Relaxed surfaces of ScGe2 (Cmcm)

Miller indices refer to the conventional cell with roughly a = 3.9 Å, b = 14.9 Å, c = 3.8 Å. A slab's termination, or an adsorbate's site, needn't be the most stable one. Unless it was free, the lattice is the bulk crystal's, which may come from another functional.

A (010) slab (8 Ge and 4 Sc atoms), relaxed in r2SCAN with the first 4 atoms held:
12
Lattice="3.7863 0 0 0 3.862 0 0 0 27.8071" pbc="T T F"
Ge 0.947 0 12.808
Ge 2.84 1.931 12.753
Sc 0.947 1.931 14.999
Ge 2.84 0 15.715
Sc 0.947 0 7.819
Ge 2.84 1.931 8.084
Ge 0.947 1.931 9.942
Sc 2.84 0 10.57
Ge 0.947 0 17.437
Sc 2.84 1.931 18.099
Ge 2.84 0 20.354
Ge 0.947 1.931 20.398

A (010) slab (16 Ge and 8 Sc atoms), relaxed in r2SCAN:
24
Lattice="3.7863 0 0 0 7.724 0 0 0 30.0535" pbc="T T F"
Ge 0.947 5.134 7.201
Ge 2.84 6.394 8.035
Sc 0.947 7.626 9.671
Sc 0.947 3.998 9.766
Ge 2.84 1.958 10.183
Ge 2.84 5.798 10.649
Ge 0.947 1.925 11.899
Ge 0.947 5.815 12.326
Sc 2.84 0.067 12.823
Sc 2.84 3.8 12.799
Ge 2.84 1.95 14.979
Ge 2.84 5.775 14.997
Ge 0.947 0.018 15.057
Ge 0.947 3.843 15.075
Sc 0.947 5.726 17.23
Sc 0.947 1.993 17.255
Ge 2.84 7.702 17.728
Ge 2.84 3.868 18.155
Ge 0.947 7.719 19.405
Ge 0.947 3.835 19.871
Sc 2.84 1.795 20.287
Sc 2.84 5.891 20.383
Ge 0.947 7.123 22.018
Ge 2.84 0.659 22.852

A (111) slab (20 Ge and 10 Sc atoms), relaxed in r2SCAN:
30
Lattice="5.4084 0 0 -1.3789 7.6695 0 0 0 28.1972" pbc="T T F"
Ge 3.55 7.535 7.882
Ge 4.776 2.343 8.147
Sc 2.09 0.9 8.547
Sc -0.685 5.281 9.245
Ge 2.005 6.105 9.15
Ge 3.367 2.899 10.186
Ge 0.847 2.958 10.185
Sc 4.844 0.466 10.933
Ge 0.768 7.461 10.969
Sc 2.147 4.881 11.791
Ge -0.568 5.582 11.98
Ge 0.787 2.37 12.719
Ge 3.54 2.413 12.748
Ge 3.503 6.99 13.587
Sc 2.178 0 13.747
Sc -0.478 4.334 14.451
Ge 2.227 5.014 14.611
Ge 3.569 1.921 15.449
Ge 0.913 1.964 15.479
Ge 0.889 6.421 16.217
Sc 3.582 7.123 16.406
Ge -0.447 4.542 17.228
Sc 2.264 3.867 17.265
Ge 0.853 1.376 18.013
Ge 3.741 1.434 18.011
Ge 3.725 5.898 19.047
Sc 1.005 6.722 18.952
Sc -0.391 3.434 19.65
Ge 2.332 1.991 20.05
Ge 2.18 4.468 20.315

A (131) slab (20 Ge and 10 Sc atoms), relaxed in r2SCAN:
30
Lattice="5.4084 0 0 1.2719 8.5698 0 0 0 24.8231" pbc="T T F"
Ge 3.463 6.587 7.36
Ge 3.597 1.104 7.601
Ge 0.824 0.95 7.749
Sc 4.745 3.751 7.674
Ge 2.073 4.531 7.721
Sc 6.121 7.066 7.813
Sc 2.154 2.451 9.817
Ge 0.767 5.152 9.832
Ge 4.758 8.443 9.914
Ge 2.062 8.344 10.079
Sc 3.444 5.791 10.205
Ge 4.839 3.03 10.264
Sc 4.893 1.113 12.298
Ge 3.533 3.886 12.267
Ge 4.855 7.075 12.366
Sc 0.837 4.511 12.525
Ge 2.146 7.119 12.457
Ge 2.196 1.739 12.556
Ge 0.89 2.594 14.559
Sc 3.558 8.403 14.618
Ge 4.94 5.85 14.744
Ge 2.243 5.751 14.909
Ge 4.963 0.472 14.991
Sc 3.575 3.174 15.006
Sc 6.288 7.128 17.01
Ge 3.656 1.093 17.102
Sc 0.985 1.873 17.149
Ge 4.906 4.674 17.074
Ge 2.133 4.521 17.222
Ge 3.538 7.607 17.463

A (130) slab (20 Ge and 10 Sc atoms), relaxed in r2SCAN:
30
Lattice="3.7863 0 0 0 9.5159 0 0 0 28.7208" pbc="T T F"
Ge 0.947 0.694 7.52
Ge 0.947 6.442 7.534
Sc 0.947 3.463 7.864
Ge 2.84 5.285 8.618
Sc 2.84 8.267 8.762
Ge 2.84 1.657 8.926
Ge 0.947 2.881 10.601
Sc 0.947 5.803 10.674
Ge 0.947 8.886 10.734
Ge 2.84 7.542 11.768
Sc 2.84 1.108 11.908
Ge 2.84 4.047 12.106
Ge 0.947 5.226 13.543
Sc 0.947 8.155 13.736
Ge 0.947 1.738 13.854
Ge 2.84 0.39 14.867
Sc 2.84 3.488 14.985
Ge 2.84 6.417 15.177
Ge 0.947 7.597 16.615
Sc 0.947 1.019 16.813
Ge 0.947 4.101 16.953
Ge 2.84 2.758 17.987
Sc 2.84 5.84 18.046
Ge 2.84 8.762 18.12
Ge 0.947 0.47 19.795
Sc 0.947 3.376 19.959
Ge 0.947 6.359 20.103
Sc 2.84 8.18 20.856
Ge 2.84 1.433 21.201
Ge 2.84 5.202 21.187

A (021) slab (20 Ge and 10 Sc atoms), relaxed in r2SCAN:
30
Lattice="3.862 0 0 1.931 8.4457 0 0 0 30.8834" pbc="T T F"
Ge 3.864 5.918 7.436
Ge 3.865 2.096 7.907
Sc 1.933 7.69 8.437
Sc 1.934 4.173 8.748
Ge 1.935 1.206 9.32
Ge 3.864 6.147 9.872
Ge 3.864 3.795 10.78
Ge 3.864 0.428 11.201
Sc 1.933 6.027 11.893
Sc 1.932 2.377 12.22
Ge 3.863 7.974 12.903
Ge 3.863 4.506 13.245
Ge 3.862 2.173 14.218
Ge 1.931 7.195 14.583
Sc 1.932 4.329 15.274
Sc 1.93 0.68 15.609
Ge 3.862 6.26 16.3
Ge 3.861 2.836 16.666
Ge 3.861 0.503 17.638
Ge 1.93 5.481 17.98
Sc 1.93 2.632 18.664
Sc 3.86 7.428 18.991
Ge 3.86 4.582 19.683
Ge 3.86 1.215 20.104
Ge 1.929 7.308 21.011
Ge 1.927 3.804 21.563
Sc 1.928 0.836 22.135
Sc 3.86 5.765 22.446
Ge 3.859 2.913 22.977
Ge 1.929 7.537 23.447

A (150) slab (20 Ge and 10 Sc atoms), relaxed in r2SCAN:
30
Lattice="3.7863 0 0 0 12.2561 0 0 0 25.7388" pbc="T T F"
Ge 0.947 8.088 7.294
Ge 2.84 0.589 7.759
Sc 2.84 10.013 8.123
Ge 0.947 2.261 8.296
Sc 0.947 5.094 8.367
Ge 2.84 7.099 8.535
Ge 0.947 11.23 9.719
Ge 2.84 3.668 9.937
Sc 2.84 0.905 10.544
Sc 0.947 8.14 10.484
Ge 0.947 5.258 11.11
Ge 2.84 10.1 11.075
Ge 0.947 1.983 12.227
Ge 2.84 6.788 12.281
Sc 0.947 11.176 12.817
Sc 2.84 3.949 12.922
Ge 2.84 0.886 13.512
Ge 0.947 8.337 13.458
Ge 2.84 9.867 14.629
Ge 0.947 5.025 14.664
Sc 0.947 1.964 15.195
Sc 2.84 6.985 15.255
Ge 0.947 11.457 15.802
Ge 2.84 3.895 16.02
Ge 0.947 8.026 17.204
Ge 2.84 0.608 17.443
Sc 2.84 10.031 17.372
Sc 0.947 5.112 17.616
Ge 0.947 2.28 17.98
Ge 2.84 7.037 18.445

A (151) slab (24 Ge and 12 Sc atoms), relaxed in r2SCAN:
36
Lattice="5.4084 0 0 -1.4859 10.1332 0 0 0 26.8725" pbc="T T F"
Ge 3.36 5.788 7.78
Sc 0.672 5.392 8.141
Ge 2.009 7.969 8.392
Ge -0.594 7.9 8.471
Sc 2.062 0.382 9.018
Ge 0.849 2.94 9.171
Ge 4.756 1.054 9.286
Sc 3.51 3.634 9.907
Ge 2.164 6.211 10.377
Ge -0.616 6.223 10.476
Sc 3.44 8.78 10.864
Ge 0.729 9.297 11.425
Ge 3.505 1.366 11.528
Sc 0.779 1.848 11.931
Ge -0.568 4.324 12.401
Ge 2.142 4.374 12.466
Sc 0.774 6.929 12.941
Ge 3.49 7.456 13.36
Ge -0.625 9.631 13.513
Sc 3.577 0.025 13.932
Ge 2.209 2.581 14.407
Ge 4.919 2.631 14.471
Sc 3.571 5.106 14.941
Ge 0.845 5.589 15.344
Ge 2.136 7.791 15.447
Sc -0.575 8.308 16.008
Ge 4.966 0.731 16.396
Ge 2.187 0.743 16.496
Sc 0.84 3.32 16.966
Ge -0.405 5.901 17.586
Ge 3.501 4.014 17.702
Sc 2.289 6.572 17.854
Ge 3.459 9.187 18.401
Ge 0.856 9.118 18.481
Sc 3.679 1.563 18.731
Ge 0.991 1.166 19.092

A (101) slab (32 Ge and 16 Sc atoms), relaxed in r2SCAN:
48
Lattice="5.4084 0 0 0 15.0989 0 0 0 25.7148" pbc="T T F"
Ge 3.331 6.775 7.4
Sc 0.667 6.069 7.657
Ge 2.082 12.149 8.321
Ge 1.895 14.612 8.477
Ge 4.75 8.314 8.697
Ge 2.08 3.786 8.853
Ge 4.775 3.821 8.907
Sc 2.082 9.033 8.981
Sc 4.743 13.512 8.969
Ge 3.454 0.849 9.836
Sc 0.716 1.558 10.094
Sc 3.385 6.034 10.229
Ge 0.58 11.217 10.202
Ge 3.471 11.276 10.238
Ge 0.642 6.697 10.282
Ge 1.959 3.849 11.432
Sc 1.986 13.542 11.358
Ge 4.69 3.734 11.474
Sc 4.667 9.053 11.48
Ge 4.68 14.297 11.498
Ge 1.981 8.348 11.625
Sc 3.328 1.586 12.713
Ge 0.631 0.908 12.765
Ge 0.629 11.359 12.839
Ge 3.292 6.641 12.95
Ge 3.294 11.289 12.875
Sc 0.595 5.964 13.002
Ge 1.942 14.3 14.09
Ge 4.641 3.815 14.241
Ge 4.651 8.351 14.217
Sc 4.664 13.595 14.234
Ge 1.964 3.7 14.283
Sc 1.936 9.106 14.357
Ge 3.281 0.853 15.432
Sc 0.537 1.516 15.486
Ge 0.452 11.372 15.477
Ge 3.343 11.431 15.512
Sc 3.206 5.992 15.621
Ge 0.468 6.701 15.879
Sc 4.588 9.137 16.746
Sc 1.84 13.615 16.734
Ge 4.556 3.728 16.808
Ge 1.842 3.763 16.861
Ge 4.581 14.335 17.017
Ge 2.027 8.036 17.237
Ge 1.84 10.499 17.394
Sc 3.255 1.48 18.058
Ge 0.591 0.774 18.315

A (041) slab (20 Ge and 10 Sc atoms), relaxed in r2SCAN:
30
Lattice="3.862 0 0 1.931 10.6929 0 0 0 28.1191" pbc="T T F"
Ge 3.862 4.379 7.556
Sc 1.931 2.448 8.204
Ge 3.862 10.332 8.239
Sc 1.931 5.77 9.096
Ge 1.931 8.706 9.209
Ge 3.862 1.117 9.824
Ge 3.862 3.743 9.948
Ge 3.862 7.264 10.664
Sc 3.862 10.101 11.07
Sc 1.931 3.081 11.867
Ge 1.931 5.983 12.06
Ge 3.862 1.13 12.426
Ge 1.931 9.318 12.827
Ge 3.862 4.642 13.4
Sc 3.862 7.51 13.661
Sc 1.931 0.436 14.458
Ge 1.931 3.304 14.719
Ge 1.931 9.321 15.292
Ge 1.931 6.816 15.694
Ge 3.862 1.963 16.059
Sc 3.862 4.865 16.252
Sc 3.862 8.538 17.049
Ge 1.931 0.682 17.455
Ge 1.931 4.202 18.171
Ge 1.931 6.829 18.295
Ge 1.931 9.933 18.91
Sc 3.862 2.176 19.024
Sc 3.862 5.498 19.915
Ge 3.862 8.307 19.881
Ge 1.931 3.567 20.564

A (061) slab (20 Ge and 10 Sc atoms), relaxed in r2SCAN:
30
Lattice="3.862 0 0 1.931 13.6389 0 0 0 24.3766" pbc="T T F"
Ge 3.865 5.684 7.757
Ge 1.934 10.377 7.801
Sc 1.934 1.081 7.971
Ge 1.933 12.822 8.15
Sc 3.864 8.444 8.283
Ge 1.932 3.96 8.388
Ge 3.864 2.316 9.619
Ge 1.934 6.897 9.562
Sc 3.863 11.583 9.731
Ge 1.933 9.522 10.19
Sc 3.863 4.954 10.512
Ge 1.931 0.756 10.711
Ge 1.932 12.78 11.588
Sc 3.862 8.457 11.906
Ge 1.931 6.461 12.066
Ge 1.931 3.947 12.31
Sc 3.862 1.952 12.471
Ge 3.861 11.268 12.789
Ge 1.931 9.652 13.665
Sc 3.861 5.454 13.864
Ge 1.929 0.886 14.187
Sc 1.93 12.464 14.645
Ge 1.928 3.511 14.814
Ge 3.86 8.093 14.757
Ge 1.93 6.449 15.988
Sc 3.86 1.964 16.094
Ge 3.86 11.226 16.227
Sc 1.928 9.327 16.405
Ge 1.928 0.031 16.576
Ge 3.859 4.725 16.619

A (061) slab (60 Ge and 30 Sc atoms), relaxed in r2SCAN:
90
Lattice="11.586 0 0 1.931 13.6389 0 0 0 26.3815" pbc="T T F"
Ge 3.862 2.912 8.864
Ge 7.724 2.912 8.865
Ge 11.586 2.912 8.865
Sc 1.932 7.266 8.939
Sc 5.793 7.266 8.94
Sc 9.655 7.267 8.94
Ge 1.931 12.451 8.941
Ge 5.793 12.451 8.941
Ge 9.655 12.452 8.941
Ge 3.862 5.365 9.041
Ge 7.724 5.366 9.046
Ge 11.586 5.365 9.044
Ge 1.93 10.029 9.144
Ge 5.792 10.029 9.145
Ge 9.654 10.029 9.146
Sc 1.931 0.961 9.439
Sc 5.793 0.962 9.439
Sc 9.655 0.962 9.439
Ge 3.862 8.802 10.369
Ge 7.724 8.802 10.37
Ge 11.587 8.802 10.37
Sc 1.932 4.286 10.705
Sc 5.792 4.285 10.705
Sc 9.655 4.285 10.705
Sc 3.862 11.461 11.231
Sc 7.724 11.461 11.231
Sc 11.586 11.461 11.231
Ge 1.932 13.539 11.2
Ge 5.794 13.539 11.2
Ge 9.656 13.539 11.2
Ge 3.861 2.381 11.36
Ge 7.724 2.381 11.359
Ge 11.586 2.381 11.36
Ge 1.931 7.042 11.68
Ge 5.793 7.042 11.681
Ge 9.656 7.042 11.68
Ge 3.862 5.465 12.499
Ge 7.724 5.465 12.497
Ge 11.586 5.465 12.499
Ge 1.931 10.282 12.842
Ge 5.793 10.282 12.842
Ge 9.655 10.282 12.842
Sc 1.931 1.085 13.024
Sc 5.793 1.085 13.024
Sc 9.655 1.085 13.024
Sc 3.862 8.298 13.357
Sc 7.724 8.298 13.357
Sc 11.586 8.298 13.357
Ge 1.931 12.74 13.54
Ge 5.793 12.74 13.539
Ge 9.655 12.74 13.539
Ge 1.931 3.918 13.884
Ge 5.793 3.918 13.883
Ge 9.655 3.918 13.883
Ge 3.862 2.341 14.701
Ge 7.724 2.341 14.701
Ge 11.585 2.341 14.701
Ge 1.931 7.002 15.022
Ge 5.794 7.002 15.022
Ge 9.655 7.002 15.022
Ge 1.93 9.483 15.181
Ge 5.792 9.482 15.182
Ge 9.654 9.483 15.181
Sc 3.862 11.561 15.15
Sc 7.724 11.561 15.151
Sc 11.586 11.561 15.15
Sc 3.863 5.098 15.676
Sc 7.723 5.097 15.677
Sc 11.586 5.098 15.676
Ge 1.931 0.581 16.012
Ge 5.793 0.581 16.012
Ge 9.654 0.581 16.012
Sc 3.862 8.421 16.943
Sc 7.724 8.421 16.943
Sc 11.586 8.421 16.942
Ge 1.932 12.993 17.236
Ge 5.794 12.993 17.236
Ge 9.656 12.993 17.237
Ge 1.931 4.017 17.336
Ge 5.793 4.018 17.34
Ge 9.655 4.018 17.337
Sc 3.862 2.117 17.442
Sc 7.723 2.117 17.442
Sc 11.586 2.116 17.442
Ge 1.931 10.57 17.44
Ge 5.793 10.571 17.441
Ge 9.655 10.57 17.44
Ge 1.931 6.471 17.516
Ge 5.793 6.471 17.517
Ge 9.655 6.471 17.516
